Relaxed structures from a DFT study of an adlayer of SiF on Si-terminated ZrSi2(021) (axes c < a < b)

They can include metastable forms and reference structures, such as a clean host or a free molecule. Learned potentials proposed many of the starting structures, and made any amorphous part.

A slab (FSi37Zr18), relaxed in rev-vdW-DF2 with the first 30 atoms held:
56
Lattice="9.9472 0 0 -3.7619 9.2084 0 0 0 27.5" pbc="T T F"
Si 2.498 0.55 6
Si 4.559 3.619 6
Si 6.621 6.689 6
Si 7.399 1.712 6.352
Si -0.487 4.781 6.352
Si 1.575 7.851 6.352
Zr 9.669 0.187 7.045
Zr 1.783 3.256 7.045
Zr 3.845 6.326 7.045
Zr 4.782 1.242 7.301
Zr 6.844 4.311 7.301
Zr -1.041 7.381 7.301
Si -0.833 2.787 7.993
Si 1.229 5.856 7.993
Si 3.291 8.926 7.993
Si 2.007 0.879 8.345
Si 4.068 3.949 8.345
Si 6.13 7.018 8.345
Si 5.917 2.707 9.291
Si -1.969 5.777 9.291
Si 0.093 8.846 9.291
Si 8.756 0.8 9.642
Si 0.871 3.869 9.642
Si 2.932 6.939 9.642
Zr 3.141 2.345 10.335
Zr 5.202 5.414 10.335
Zr -2.683 8.484 10.335
Zr 6.14 0.33 10.591
Zr 8.202 3.4 10.591
Zr 0.316 6.469 10.591
Si 0.508 1.886 11.286
Si 2.566 4.953 11.264
Si 4.632 8.029 11.264
Si 5.419 3.036 11.654
Si -2.461 6.113 11.654
Si -0.42 9.191 11.669
Si 7.229 1.813 12.609
Si -0.644 4.9 12.609
Si 1.414 7.959 12.606
Si 4.331 6 12.836
Si 2.228 2.925 13.034
Si -3.566 9.109 13.034
Zr 6.629 4.456 13.639
Zr 4.558 1.382 13.66
Zr -1.256 7.536 13.66
Zr 1.721 5.591 13.841
Zr 3.723 8.57 13.841
Zr -0.395 2.493 13.882
Si 3.982 4.042 14.449
Si 6.011 7.063 14.449
Si 1.825 1.001 14.562
Si 7.04 1.937 14.952
Si -0.831 5.028 14.952
Si 1.144 8.14 14.958
Si 4.046 6.191 15.53
F 3.933 6.267 17.146

A slab (FSi37Zr18), relaxed in rev-vdW-DF2 with the first 30 atoms held:
56
Lattice="9.9472 0 0 -3.7619 9.2084 0 0 0 27.5" pbc="T T F"
Si 2.498 0.55 6
Si 4.559 3.619 6
Si 6.621 6.689 6
Si 7.399 1.712 6.352
Si -0.487 4.781 6.352
Si 1.575 7.851 6.352
Zr 9.669 0.187 7.045
Zr 1.783 3.256 7.045
Zr 3.845 6.326 7.045
Zr 4.782 1.242 7.301
Zr 6.844 4.311 7.301
Zr -1.041 7.381 7.301
Si -0.833 2.787 7.993
Si 1.229 5.856 7.993
Si 3.291 8.926 7.993
Si 2.007 0.879 8.345
Si 4.068 3.949 8.345
Si 6.13 7.018 8.345
Si 5.917 2.707 9.291
Si -1.969 5.777 9.291
Si 0.093 8.846 9.291
Si 8.756 0.8 9.642
Si 0.871 3.869 9.642
Si 2.932 6.939 9.642
Zr 3.141 2.345 10.335
Zr 5.202 5.414 10.335
Zr -2.683 8.484 10.335
Zr 6.14 0.33 10.591
Zr 8.202 3.4 10.591
Zr 0.316 6.469 10.591
Si 0.52 1.878 11.297
Si 2.574 4.95 11.274
Si 4.637 8.023 11.274
Si 5.397 3.065 11.656
Si -2.496 6.123 11.656
Si -0.424 9.193 11.664
Si 7.22 1.836 12.583
Si -0.67 4.899 12.583
Si 1.382 7.98 12.643
Si 2.271 2.966 12.975
Si 4.306 6.016 12.977
Si -3.588 9.052 12.974
Zr 4.56 1.432 13.64
Zr 6.602 4.475 13.647
Zr -1.301 7.515 13.643
Zr -0.423 2.51 13.852
Zr 1.66 5.547 13.859
Zr 3.739 8.643 13.86
Si 1.763 1.04 14.459
Si 3.887 4.106 14.51
Si 5.915 7.125 14.511
Si 7.028 1.961 14.924
Si -0.857 5.029 14.924
Si 1.243 8.073 15.022
Si 3.223 0.064 15.843
F 3.12 0.125 17.455

A slab (FSi37Zr18), relaxed in rev-vdW-DF2 with the first 30 atoms held:
56
Lattice="9.9472 0 0 -3.7619 9.2084 0 0 0 27.5" pbc="T T F"
Si 2.498 0.55 6
Si 4.559 3.619 6
Si 6.621 6.689 6
Si 7.399 1.712 6.352
Si -0.487 4.781 6.352
Si 1.575 7.851 6.352
Zr 9.669 0.187 7.045
Zr 1.783 3.256 7.045
Zr 3.845 6.326 7.045
Zr 4.782 1.242 7.301
Zr 6.844 4.311 7.301
Zr -1.041 7.381 7.301
Si -0.833 2.787 7.993
Si 1.229 5.856 7.993
Si 3.291 8.926 7.993
Si 2.007 0.879 8.345
Si 4.068 3.949 8.345
Si 6.13 7.018 8.345
Si 5.917 2.707 9.291
Si -1.969 5.777 9.291
Si 0.093 8.846 9.291
Si 8.756 0.8 9.642
Si 0.871 3.869 9.642
Si 2.932 6.939 9.642
Zr 3.141 2.345 10.335
Zr 5.202 5.414 10.335
Zr -2.683 8.484 10.335
Zr 6.14 0.33 10.591
Zr 8.202 3.4 10.591
Zr 0.316 6.469 10.591
Si 0.514 1.884 11.274
Si 2.582 4.948 11.297
Si 4.635 8.02 11.274
Si 5.401 3.054 11.664
Si -2.488 6.134 11.656
Si -0.433 9.192 11.656
Si 7.207 1.841 12.644
Si -0.665 4.906 12.583
Si 1.392 7.969 12.583
Si 2.236 2.914 12.974
Si 4.333 6.035 12.975
Si -3.58 9.086 12.976
Zr 4.523 1.376 13.642
Zr 6.623 4.501 13.642
Zr -1.284 7.544 13.646
Zr -0.384 2.504 13.86
Zr 1.64 5.58 13.853
Zr 3.722 8.616 13.86
Si 1.792 0.988 14.509
Si 3.825 4.11 14.461
Si 5.949 7.176 14.509
Si -0.856 5.031 14.924
Si 1.205 8.099 14.924
Si 7.068 1.932 15.022
Si 5.291 3.14 15.842
F 5.193 3.201 17.455

A slab (F4Si40Zr18), relaxed in rev-vdW-DF2 with the first 30 atoms held:
62
Lattice="9.9472 0 0 -3.7619 9.2084 0 0 0 27.5" pbc="T T F"
Si 2.498 0.55 6
Si 4.559 3.619 6
Si 6.621 6.689 6
Si 7.399 1.712 6.352
Si -0.487 4.781 6.352
Si 1.575 7.851 6.352
Zr 9.669 0.187 7.045
Zr 1.783 3.256 7.045
Zr 3.845 6.326 7.045
Zr 4.782 1.242 7.301
Zr 6.844 4.311 7.301
Zr -1.041 7.381 7.301
Si -0.833 2.787 7.993
Si 1.229 5.856 7.993
Si 3.291 8.926 7.993
Si 2.007 0.879 8.345
Si 4.068 3.949 8.345
Si 6.13 7.018 8.345
Si 5.917 2.707 9.291
Si -1.969 5.777 9.291
Si 0.093 8.846 9.291
Si 8.756 0.8 9.642
Si 0.871 3.869 9.642
Si 2.932 6.939 9.642
Zr 3.141 2.345 10.335
Zr 5.202 5.414 10.335
Zr -2.683 8.484 10.335
Zr 6.14 0.33 10.591
Zr 8.202 3.4 10.591
Zr 0.316 6.469 10.591
Si 0.514 1.887 11.274
Si 2.571 4.978 11.268
Si 4.627 8.029 11.283
Si -2.453 6.093 11.636
Si 5.418 3.045 11.653
Si -0.4 9.183 11.651
Si 7.22 1.802 12.639
Si -0.633 4.891 12.614
Si 1.418 7.977 12.644
Si 4.304 5.99 12.824
Si -3.612 9.092 12.878
Si 2.213 2.981 13.012
Zr 6.622 4.453 13.636
Zr -1.315 7.518 13.617
Zr 4.543 1.373 13.662
Zr -0.423 2.477 13.863
Zr 1.719 5.614 13.89
Zr 3.778 8.573 13.922
Si 1.856 1.016 14.429
Si 3.997 4.011 14.431
Si 6.053 7.079 14.454
Si 6.953 1.979 15.001
Si -0.834 5.05 14.957
Si 1.149 8.112 15.028
Si 4.143 6.093 15.541
Si 9.705 0.422 15.898
Si 3.466 0.417 16.218
Si -2.147 8.152 16.211
F 4.062 6.179 17.154
F 9.269 1.143 17.289
F -2.284 7.105 17.446
F 4.019 1.209 17.519

A slab (F4Si40Zr18), relaxed in rev-vdW-DF2 with the first 30 atoms held:
62
Lattice="9.9472 0 0 -3.7619 9.2084 0 0 0 27.5" pbc="T T F"
Si 2.498 0.55 6
Si 4.559 3.619 6
Si 6.621 6.689 6
Si 7.399 1.712 6.352
Si -0.487 4.781 6.352
Si 1.575 7.851 6.352
Zr 9.669 0.187 7.045
Zr 1.783 3.256 7.045
Zr 3.845 6.326 7.045
Zr 4.782 1.242 7.301
Zr 6.844 4.311 7.301
Zr -1.041 7.381 7.301
Si -0.833 2.787 7.993
Si 1.229 5.856 7.993
Si 3.291 8.926 7.993
Si 2.007 0.879 8.345
Si 4.068 3.949 8.345
Si 6.13 7.018 8.345
Si 5.917 2.707 9.291
Si -1.969 5.777 9.291
Si 0.093 8.846 9.291
Si 8.756 0.8 9.642
Si 0.871 3.869 9.642
Si 2.932 6.939 9.642
Zr 3.141 2.345 10.335
Zr 5.202 5.414 10.335
Zr -2.683 8.484 10.335
Zr 6.14 0.33 10.591
Zr 8.202 3.4 10.591
Zr 0.316 6.469 10.591
Si 0.505 1.883 11.281
Si 2.574 4.952 11.251
Si 4.633 8.029 11.281
Si 5.431 3.034 11.631
Si -2.462 6.111 11.655
Si -0.403 9.176 11.655
Si 7.221 1.831 12.636
Si -0.646 4.902 12.652
Si 1.403 7.953 12.652
Si 2.197 2.978 12.804
Si 4.26 6.048 12.804
Si -3.602 9.101 12.832
Zr 4.508 1.455 13.633
Zr 6.543 4.485 13.633
Zr -1.304 7.558 13.686
Zr -0.369 2.465 13.901
Zr 1.719 5.527 13.908
Zr 3.764 8.618 13.901
Si 1.897 0.96 14.517
Si 3.952 4.027 14.54
Si 6.014 7.09 14.516
Si 6.963 2.005 14.987
Si -1.086 4.961 15.017
Si 1.182 8.338 15.017
Si 9.914 0.022 15.619
Si 1.918 3.167 15.569
Si 3.979 6.235 15.569
Si 0.422 6.398 16.059
F 9.846 0.068 17.236
F 1.835 3.182 17.187
F 3.933 6.306 17.187
F 0.188 6.555 17.643

A slab (F4Si40Zr18), relaxed in rev-vdW-DF2 with the first 30 atoms held:
62
Lattice="9.9472 0 0 -3.7619 9.2084 0 0 0 27.5" pbc="T T F"
Si 2.498 0.55 6
Si 4.559 3.619 6
Si 6.621 6.689 6
Si 7.399 1.712 6.352
Si -0.487 4.781 6.352
Si 1.575 7.851 6.352
Zr 9.669 0.187 7.045
Zr 1.783 3.256 7.045
Zr 3.845 6.326 7.045
Zr 4.782 1.242 7.301
Zr 6.844 4.311 7.301
Zr -1.041 7.381 7.301
Si -0.833 2.787 7.993
Si 1.229 5.856 7.993
Si 3.291 8.926 7.993
Si 2.007 0.879 8.345
Si 4.068 3.949 8.345
Si 6.13 7.018 8.345
Si 5.917 2.707 9.291
Si -1.969 5.777 9.291
Si 0.093 8.846 9.291
Si 8.756 0.8 9.642
Si 0.871 3.869 9.642
Si 2.932 6.939 9.642
Zr 3.141 2.345 10.335
Zr 5.202 5.414 10.335
Zr -2.683 8.484 10.335
Zr 6.14 0.33 10.591
Zr 8.202 3.4 10.591
Zr 0.316 6.469 10.591
Si 0.508 1.873 11.295
Si 2.574 4.953 11.281
Si 4.644 8.03 11.295
Si -2.491 6.111 11.628
Si -0.414 9.204 11.628
Si 5.4 3.054 11.664
Si 7.212 1.837 12.63
Si -0.682 4.901 12.608
Si 1.39 7.987 12.608
Si -3.602 9.101 12.921
Si 2.247 2.94 12.972
Si 4.314 6.017 12.971
Zr -1.324 7.57 13.508
Zr 4.504 1.372 13.684
Zr 6.618 4.519 13.683
Zr 1.631 5.586 13.838
Zr -0.39 2.514 13.86
Zr 3.711 8.618 13.86
Si 1.835 0.988 14.488
Si 3.784 4.141 14.489
Si 5.967 7.136 14.488
Si 7.11 1.906 15.03
Si -0.816 5.078 14.988
Si 1.176 8.043 14.989
Si 5.295 3.12 15.806
Si 3.472 0.278 16.217
Si 7.24 5.886 16.218
Si -2.233 8.178 16.243
F -3.402 8.965 17.07
F 5.136 3.231 17.395
F 4.091 0.751 17.638
F 7.042 5.128 17.637

A slab (F6Si42Zr18), relaxed in rev-vdW-DF2 with the first 30 atoms held:
66
Lattice="9.9472 0 0 -3.7619 9.2084 0 0 0 27.5" pbc="T T F"
Si 2.498 0.55 6
Si 4.559 3.619 6
Si 6.621 6.689 6
Si 7.399 1.712 6.352
Si -0.487 4.781 6.352
Si 1.575 7.851 6.352
Zr 9.669 0.187 7.045
Zr 1.783 3.256 7.045
Zr 3.845 6.326 7.045
Zr 4.782 1.242 7.301
Zr 6.844 4.311 7.301
Zr -1.041 7.381 7.301
Si -0.833 2.787 7.993
Si 1.229 5.856 7.993
Si 3.291 8.926 7.993
Si 2.007 0.879 8.345
Si 4.068 3.949 8.345
Si 6.13 7.018 8.345
Si 5.917 2.707 9.291
Si -1.969 5.777 9.291
Si 0.093 8.846 9.291
Si 8.756 0.8 9.642
Si 0.871 3.869 9.642
Si 2.932 6.939 9.642
Zr 3.141 2.345 10.335
Zr 5.202 5.414 10.335
Zr -2.683 8.484 10.335
Zr 6.14 0.33 10.591
Zr 8.202 3.4 10.591
Zr 0.316 6.469 10.591
Si 0.516 1.893 11.284
Si 2.578 4.963 11.284
Si 4.64 8.032 11.284
Si 5.424 3.047 11.64
Si -2.461 6.117 11.64
Si -0.4 9.186 11.64
Si 7.227 1.808 12.606
Si -0.658 4.877 12.607
Si 1.403 7.947 12.607
Si 2.22 2.935 12.952
Si 4.281 6.005 12.951
Si -3.604 9.074 12.952
Zr 4.54 1.42 13.596
Zr 6.601 4.489 13.597
Zr -1.284 7.559 13.597
Zr -0.403 2.492 13.843
Zr 1.658 5.561 13.843
Zr 3.72 8.631 13.843
Si 1.878 1.012 14.417
Si 3.939 4.082 14.416
Si 6.001 7.151 14.416
Si 7.081 1.959 14.996
Si -0.804 5.029 14.997
Si 1.258 8.098 14.996
Si 3.131 1.522 16.357
Si 5.193 4.592 16.356
Si -2.694 7.661 16.356
Si 5.381 2.269 16.634
Si 7.442 5.338 16.633
Si -0.443 8.407 16.633
F 2.322 2.525 17.341
F 4.383 5.594 17.341
F -3.502 8.664 17.34
F 5.904 1.523 17.974
F 7.966 4.593 17.974
F 0.079 7.659 17.973

A slab (F6Si42Zr18), relaxed in rev-vdW-DF2 with the first 30 atoms held:
66
Lattice="9.9472 0 0 -3.7619 9.2084 0 0 0 27.5" pbc="T T F"
Si 2.498 0.55 6
Si 4.559 3.619 6
Si 6.621 6.689 6
Si 7.399 1.712 6.352
Si -0.487 4.781 6.352
Si 1.575 7.851 6.352
Zr 9.669 0.187 7.045
Zr 1.783 3.256 7.045
Zr 3.845 6.326 7.045
Zr 4.782 1.242 7.301
Zr 6.844 4.311 7.301
Zr -1.041 7.381 7.301
Si -0.833 2.787 7.993
Si 1.229 5.856 7.993
Si 3.291 8.926 7.993
Si 2.007 0.879 8.345
Si 4.068 3.949 8.345
Si 6.13 7.018 8.345
Si 5.917 2.707 9.291
Si -1.969 5.777 9.291
Si 0.093 8.846 9.291
Si 8.756 0.8 9.642
Si 0.871 3.869 9.642
Si 2.932 6.939 9.642
Zr 3.141 2.345 10.335
Zr 5.202 5.414 10.335
Zr -2.683 8.484 10.335
Zr 6.14 0.33 10.591
Zr 8.202 3.4 10.591
Zr 0.316 6.469 10.591
Si 0.499 1.881 11.28
Si 2.572 4.974 11.273
Si 4.638 8.019 11.275
Si -2.462 6.112 11.623
Si -0.393 9.161 11.644
Si 5.419 3.054 11.65
Si 7.234 1.824 12.624
Si -0.663 4.89 12.611
Si 1.463 7.933 12.606
Si 2.173 2.966 12.943
Si -3.616 9.097 12.921
Si 4.297 6.02 12.951
Zr 4.511 1.382 13.634
Zr 6.58 4.544 13.628
Zr -1.328 7.513 13.616
Zr -0.437 2.508 13.896
Zr 1.65 5.529 13.865
Zr 3.739 8.678 13.861
Si 1.878 0.981 14.348
Si 3.914 4.007 14.426
Si 6.036 7.15 14.551
Si 6.786 2.163 14.963
Si -0.916 5.065 14.963
Si 1.147 8.022 14.972
Si 4.779 5.516 16.038
Si 8.226 0.747 16.147
Si 3.28 7.349 16.121
Si 3.674 0.428 16.211
Si -2.036 8.231 16.273
Si 0.588 1.087 16.367
F 5.281 4.913 17.445
F 1.075 2.161 17.477
F -2.205 7.22 17.533
F 4.33 1.043 17.553
F 2.721 7.539 17.628
F 7.717 0.88 17.683

A slab (F6Si42Zr18), relaxed in rev-vdW-DF2 with the first 30 atoms held:
66
Lattice="9.9472 0 0 -3.7619 9.2084 0 0 0 27.5" pbc="T T F"
Si 2.498 0.55 6
Si 4.559 3.619 6
Si 6.621 6.689 6
Si 7.399 1.712 6.352
Si -0.487 4.781 6.352
Si 1.575 7.851 6.352
Zr 9.669 0.187 7.045
Zr 1.783 3.256 7.045
Zr 3.845 6.326 7.045
Zr 4.782 1.242 7.301
Zr 6.844 4.311 7.301
Zr -1.041 7.381 7.301
Si -0.833 2.787 7.993
Si 1.229 5.856 7.993
Si 3.291 8.926 7.993
Si 2.007 0.879 8.345
Si 4.068 3.949 8.345
Si 6.13 7.018 8.345
Si 5.917 2.707 9.291
Si -1.969 5.777 9.291
Si 0.093 8.846 9.291
Si 8.756 0.8 9.642
Si 0.871 3.869 9.642
Si 2.932 6.939 9.642
Zr 3.141 2.345 10.335
Zr 5.202 5.414 10.335
Zr -2.683 8.484 10.335
Zr 6.14 0.33 10.591
Zr 8.202 3.4 10.591
Zr 0.316 6.469 10.591
Si 0.516 1.89 11.252
Si 2.565 4.971 11.263
Si 4.62 8.025 11.265
Si 5.421 3.049 11.642
Si -2.449 6.083 11.636
Si -0.382 9.199 11.61
Si 1.399 7.988 12.638
Si 7.218 1.814 12.65
Si -0.659 4.875 12.729
Si 4.3 5.993 12.819
Si 2.198 2.979 12.92
Si -3.645 9.093 12.851
Zr -1.338 7.601 13.541
Zr 4.494 1.396 13.613
Zr 6.565 4.492 13.664
Zr -0.388 2.376 13.905
Zr 1.712 5.601 13.902
Zr 3.763 8.545 13.904
Si 1.89 1.013 14.379
Si 3.949 4.006 14.409
Si 6.021 7.114 14.457
Si 6.835 1.831 15.029
Si 1.103 8.118 15.024
Si -0.953 5.619 15.186
Si 4.139 6.074 15.549
Si 0.682 3.9 15.834
Si 9.566 0.235 15.878
Si 8.051 3.612 15.947
Si 3.502 0.531 16.196
Si -2.082 8.224 16.182
F 4.114 6.111 17.162
F 8.912 0.546 17.333
F 1.08 3.804 17.394
F -2.181 7.176 17.432
F 3.994 1.367 17.489
F 7.806 3.622 17.538

A slab (F6Si42Zr18), relaxed in rev-vdW-DF2 with the first 30 atoms held:
66
Lattice="9.9472 0 0 -3.7619 9.2084 0 0 0 27.5" pbc="T T F"
Si 2.498 0.55 6
Si 4.559 3.619 6
Si 6.621 6.689 6
Si 7.399 1.712 6.352
Si -0.487 4.781 6.352
Si 1.575 7.851 6.352
Zr 9.669 0.187 7.045
Zr 1.783 3.256 7.045
Zr 3.845 6.326 7.045
Zr 4.782 1.242 7.301
Zr 6.844 4.311 7.301
Zr -1.041 7.381 7.301
Si -0.833 2.787 7.993
Si 1.229 5.856 7.993
Si 3.291 8.926 7.993
Si 2.007 0.879 8.345
Si 4.068 3.949 8.345
Si 6.13 7.018 8.345
Si 5.917 2.707 9.291
Si -1.969 5.777 9.291
Si 0.093 8.846 9.291
Si 8.756 0.8 9.642
Si 0.871 3.869 9.642
Si 2.932 6.939 9.642
Zr 3.141 2.345 10.335
Zr 5.202 5.414 10.335
Zr -2.683 8.484 10.335
Zr 6.14 0.33 10.591
Zr 8.202 3.4 10.591
Zr 0.316 6.469 10.591
Si 0.509 1.885 11.247
Si 2.573 4.972 11.282
Si 4.618 8.015 11.282
Si 5.422 3.034 11.657
Si -2.459 6.111 11.657
Si -0.42 9.19 11.665
Si 7.231 1.817 12.644
Si -0.647 4.896 12.644
Si 1.404 7.966 12.637
Si 4.279 6.034 12.803
Si 2.239 2.997 12.907
Si -3.627 9.073 12.906
Zr 6.582 4.486 13.645
Zr 4.546 1.399 13.682
Zr -1.275 7.539 13.681
Zr -0.388 2.488 13.868
Zr 1.714 5.554 13.889
Zr 3.754 8.59 13.888
Si 1.847 0.988 14.271
Si 3.941 3.945 14.528
Si 6.087 7.139 14.528
Si 6.95 2.013 15.003
Si -0.935 5.079 15.002
Si 1.254 8.066 14.999
Si 4.19 6.097 15.529
Si -0.324 0.991 16.201
Si 1.03 3.016 16.199
Si 3.293 2.288 16.276
Si -2.564 8.373 16.272
Si -0.286 9.109 16.487
F 4.042 6.198 17.131
F 8.544 0.781 17.402
F 0.815 4.092 17.402
F 4.114 2.859 17.557
F -2.783 7.401 17.556
F 0.334 8.692 17.924

A slab (F8Si44Zr18), relaxed in rev-vdW-DF2 with the first 30 atoms held:
70
Lattice="9.9472 0 0 -3.7619 9.2084 0 0 0 27.5" pbc="T T F"
Si 2.498 0.55 6
Si 4.559 3.619 6
Si 6.621 6.689 6
Si 7.399 1.712 6.352
Si -0.487 4.781 6.352
Si 1.575 7.851 6.352
Zr 9.669 0.187 7.045
Zr 1.783 3.256 7.045
Zr 3.845 6.326 7.045
Zr 4.782 1.242 7.301
Zr 6.844 4.311 7.301
Zr -1.041 7.381 7.301
Si -0.833 2.787 7.993
Si 1.229 5.856 7.993
Si 3.291 8.926 7.993
Si 2.007 0.879 8.345
Si 4.068 3.949 8.345
Si 6.13 7.018 8.345
Si 5.917 2.707 9.291
Si -1.969 5.777 9.291
Si 0.093 8.846 9.291
Si 8.756 0.8 9.642
Si 0.871 3.869 9.642
Si 2.932 6.939 9.642
Zr 3.141 2.345 10.335
Zr 5.202 5.414 10.335
Zr -2.683 8.484 10.335
Zr 6.14 0.33 10.591
Zr 8.202 3.4 10.591
Zr 0.316 6.469 10.591
Si 0.493 1.89 11.285
Si 2.577 4.959 11.258
Si 4.628 8.011 11.269
Si 5.416 3.023 11.627
Si -2.457 6.106 11.644
Si -0.408 9.174 11.646
Si 7.242 1.844 12.643
Si -0.652 4.887 12.649
Si 1.431 7.947 12.608
Si 2.2 2.994 12.9
Si 4.267 6.028 12.91
Si -3.629 9.118 12.912
Zr 4.543 1.39 13.636
Zr 6.535 4.464 13.6
Zr -1.324 7.567 13.662
Zr 1.689 5.567 13.841
Zr 3.743 8.674 13.863
Zr -0.411 2.513 13.982
Si 1.879 1.014 14.283
Si 6.038 7.088 14.472
Si 3.893 3.901 14.554
Si 6.872 2.077 15.009
Si -1.127 5.147 14.992
Si 1.191 8.006 14.976
Si 8.901 0.456 15.998
Si 4.944 5.466 16.013
Si 0.881 4.423 16.09
Si 3.32 7.214 16.072
Si 3.487 2.017 16.262
Si -2.738 8.267 16.275
Si 1.097 2.064 16.363
Si -0.338 8.852 16.558
F 5.572 5.017 17.417
F 8.275 0.708 17.472
F 4.247 2.59 17.577
F 0.642 4.883 17.623
F -2.891 7.368 17.617
F 2.837 7.452 17.59
F 0.796 1.764 17.937
F 0.059 8.252 17.999

A slab (F8Si44Zr18), relaxed in rev-vdW-DF2 with the first 30 atoms held:
70
Lattice="9.9472 0 0 -3.7619 9.2084 0 0 0 27.5" pbc="T T F"
Si 2.498 0.55 6
Si 4.559 3.619 6
Si 6.621 6.689 6
Si 7.399 1.712 6.352
Si -0.487 4.781 6.352
Si 1.575 7.851 6.352
Zr 9.669 0.187 7.045
Zr 1.783 3.256 7.045
Zr 3.845 6.326 7.045
Zr 4.782 1.242 7.301
Zr 6.844 4.311 7.301
Zr -1.041 7.381 7.301
Si -0.833 2.787 7.993
Si 1.229 5.856 7.993
Si 3.291 8.926 7.993
Si 2.007 0.879 8.345
Si 4.068 3.949 8.345
Si 6.13 7.018 8.345
Si 5.917 2.707 9.291
Si -1.969 5.777 9.291
Si 0.093 8.846 9.291
Si 8.756 0.8 9.642
Si 0.871 3.869 9.642
Si 2.932 6.939 9.642
Zr 3.141 2.345 10.335
Zr 5.202 5.414 10.335
Zr -2.683 8.484 10.335
Zr 6.14 0.33 10.591
Zr 8.202 3.4 10.591
Zr 0.316 6.469 10.591
Si 0.515 1.89 11.26
Si 2.568 4.964 11.295
Si 4.621 8.032 11.286
Si 5.455 3.026 11.596
Si -2.434 6.105 11.614
Si -0.376 9.159 11.604
Si -0.615 4.888 12.629
Si 7.249 1.792 12.656
Si 1.458 7.92 12.659
Si 2.214 2.977 12.911
Si -3.6 9.127 12.9
Si 4.267 6.044 12.964
Zr 4.496 1.438 13.516
Zr 6.596 4.49 13.57
Zr -1.266 7.612 13.566
Zr -0.409 2.484 13.878
Zr 1.654 5.505 14.017
Zr 3.761 8.63 14.044
Si 6.098 7.118 14.347
Si 1.829 0.98 14.386
Si 4.007 4.036 14.442
Si 6.71 2.138 15.003
Si -1.073 5.243 14.973
Si 0.993 8.388 15.015
Si 8.593 1.143 15.962
Si 5.773 5.093 16.024
Si 0.318 3.674 16.117
Si 3.763 1.654 16.228
Si 2.454 6.932 16.154
Si -1.126 8.792 16.195
Si 4.804 7.275 16.334
Si 2.692 3.843 16.396
F 4.888 1.795 17.405
F 6.323 4.58 17.449
F -1.844 8.062 17.44
F 8.59 1.246 17.567
F -0.104 3.869 17.666
F 1.972 7.173 17.684
F 3.089 4.556 17.797
F 5.3 7.831 17.759

A slab (F8Si44Zr18), relaxed in rev-vdW-DF2 with the first 30 atoms held:
70
Lattice="9.9472 0 0 -3.7619 9.2084 0 0 0 27.5" pbc="T T F"
Si 2.498 0.55 6
Si 4.559 3.619 6
Si 6.621 6.689 6
Si 7.399 1.712 6.352
Si -0.487 4.781 6.352
Si 1.575 7.851 6.352
Zr 9.669 0.187 7.045
Zr 1.783 3.256 7.045
Zr 3.845 6.326 7.045
Zr 4.782 1.242 7.301
Zr 6.844 4.311 7.301
Zr -1.041 7.381 7.301
Si -0.833 2.787 7.993
Si 1.229 5.856 7.993
Si 3.291 8.926 7.993
Si 2.007 0.879 8.345
Si 4.068 3.949 8.345
Si 6.13 7.018 8.345
Si 5.917 2.707 9.291
Si -1.969 5.777 9.291
Si 0.093 8.846 9.291
Si 8.756 0.8 9.642
Si 0.871 3.869 9.642
Si 2.932 6.939 9.642
Zr 3.141 2.345 10.335
Zr 5.202 5.414 10.335
Zr -2.683 8.484 10.335
Zr 6.14 0.33 10.591
Zr 8.202 3.4 10.591
Zr 0.316 6.469 10.591
Si 0.507 1.878 11.261
Si 2.571 4.969 11.269
Si 4.637 8.011 11.27
Si 5.464 3.038 11.614
Si -2.456 6.099 11.638
Si -0.411 9.152 11.634
Si 7.304 1.785 12.575
Si -0.615 4.894 12.62
Si 1.416 7.928 12.621
Si 2.198 3.026 12.905
Si 4.294 6.027 12.905
Si -3.596 9.102 12.916
Zr 4.493 1.442 13.551
Zr 6.596 4.485 13.61
Zr -1.365 7.578 13.685
Zr -0.371 2.465 13.819
Zr 1.671 5.578 13.898
Zr 3.688 8.597 13.861
Si 1.894 1.032 14.388
Si 3.943 4.005 14.427
Si 5.945 7.003 14.529
Si 7.05 1.977 14.97
Si -0.984 4.846 15
Si 1.034 8.496 15.045
Si 8.767 0.372 15.962
Si -0.049 6.702 15.975
Si -2.746 8.704 15.987
Si 4.205 1.914 16.122
Si 2.906 7.497 16.14
Si 3.364 5.198 16.382
Si 5.723 5.359 16.372
Si 6.109 3.06 16.858
F 3.095 1.662 17.262
F 8.462 0.807 17.493
F -2.118 8.609 17.462
F 2.606 4.465 17.602
F 6.489 6.158 17.571
F -0.069 6.613 17.577
F 2.732 7.924 17.695
F 6.811 2.928 18.297

A slab (F8Si44Zr18), relaxed in rev-vdW-DF2 with the first 30 atoms held:
70
Lattice="9.9472 0 0 -3.7619 9.2084 0 0 0 27.5" pbc="T T F"
Si 2.498 0.55 6
Si 4.559 3.619 6
Si 6.621 6.689 6
Si 7.399 1.712 6.352
Si -0.487 4.781 6.352
Si 1.575 7.851 6.352
Zr 9.669 0.187 7.045
Zr 1.783 3.256 7.045
Zr 3.845 6.326 7.045
Zr 4.782 1.242 7.301
Zr 6.844 4.311 7.301
Zr -1.041 7.381 7.301
Si -0.833 2.787 7.993
Si 1.229 5.856 7.993
Si 3.291 8.926 7.993
Si 2.007 0.879 8.345
Si 4.068 3.949 8.345
Si 6.13 7.018 8.345
Si 5.917 2.707 9.291
Si -1.969 5.777 9.291
Si 0.093 8.846 9.291
Si 8.756 0.8 9.642
Si 0.871 3.869 9.642
Si 2.932 6.939 9.642
Zr 3.141 2.345 10.335
Zr 5.202 5.414 10.335
Zr -2.683 8.484 10.335
Zr 6.14 0.33 10.591
Zr 8.202 3.4 10.591
Zr 0.316 6.469 10.591
Si 0.489 1.881 11.288
Si 2.578 4.961 11.256
Si 4.644 8.035 11.285
Si 5.448 3.032 11.625
Si -2.438 6.121 11.618
Si -0.382 9.144 11.619
Si -0.646 4.867 12.588
Si 1.451 7.951 12.623
Si 7.249 1.799 12.658
Si 2.188 2.966 12.927
Si 4.316 6.009 12.974
Si -3.574 9.103 12.953
Zr 4.521 1.404 13.569
Zr 6.644 4.499 13.578
Zr -1.267 7.521 13.65
Zr 1.657 5.544 13.809
Zr -0.405 2.474 13.917
Zr 3.768 8.64 13.898
Si 1.938 0.98 14.349
Si 3.941 3.985 14.475
Si 6.094 7.068 14.52
Si -0.87 5.054 14.946
Si 1.367 8.005 15.009
Si 6.803 2.224 15.079
Si 5.654 5.054 15.97
Si 8.366 0.86 16.173
Si 2.956 5.417 16.217
Si 4.36 7.346 16.206
Si 4.744 1.613 16.269
Si -1.902 8.212 16.34
Si 0.763 1.115 16.396
Si 0.357 8.7 16.985
F 4.423 2.755 17.374
F 1.232 2.197 17.499
F 6.107 4.844 17.492
F -2.353 7.154 17.494
F 7.867 1.043 17.709
F 2.619 4.811 17.665
F 4.81 7.626 17.738
F 0.804 7.973 18.353
